Relaxed crystal structures

Hg4ZnS5 (R3m), relaxed in r2SCAN+rVV10:
{"group": "R3m", "cell": {"a": 4.073, "c": 50.679}, "sites": [["Hg", "3a", 0, 0, 0], ["Hg", "3a", 0, 0, 0.1958], ["Hg", "3a", 0, 0, 0.4023], ["Hg", "3a", 0, 0, 0.5979], ["Zn", "3a", 0, 0, 0.798], ["S", "3a", 0, 0, 0.0497], ["S", "3a", 0, 0, 0.2455], ["S", "3a", 0, 0, 0.4523], ["S", "3a", 0, 0, 0.6476], ["S", "3a", 0, 0, 0.8436]]}
